Relaxed surfaces of NaNbSe2 (P63/mmc)

Miller indices refer to the conventional cell with roughly a = 3.5 Å, c = 14.8 Å. A slab's termination, or an adsorbate's site, needn't be the most stable one. Unless it was free, the lattice is the bulk crystal's, which may come from another functional.

A (0001) slab (4 Na, 4 Nb and 8 Se atoms), relaxed in r2SCAN+rVV10:
16
Lattice="3.5521 0 0 0 6.1523 0 0 0 29.5425" pbc="T T F"
Na 0 6.149 7.659
Se 0 2.076 9.451
Se 1.776 5.101 9.472
Nb 1.776 1.034 11.079
Nb 0 4.092 11.09
Se 0 2.047 12.73
Se 1.776 5.131 12.73
Na 1.776 3.079 14.767
Na 0 6.15 14.775
Se 1.776 1.029 16.813
Se 0 4.098 16.812
Nb 0 2.042 18.464
Nb 1.776 5.136 18.452
Se 1.776 1 20.091
Se 0 4.127 20.07
Na 1.776 3.079 21.884

A (0001) slab (2 Na, 2 Nb and 4 Se atoms), relaxed in r2SCAN+rVV10 with the first 3 atoms held:
8
Lattice="3.5521 0 0 -1.776 3.0762 0 0 0 27.5029" pbc="T T F"
Nb 1.776 1.025 11.091
Se 0 2.051 12.732
Na 0 0 14.771
Na 0 0 7.386
Se 0 2.051 9.448
Se 1.776 1.025 16.79
Nb 0 2.051 18.445
Se 1.776 1.025 20.048
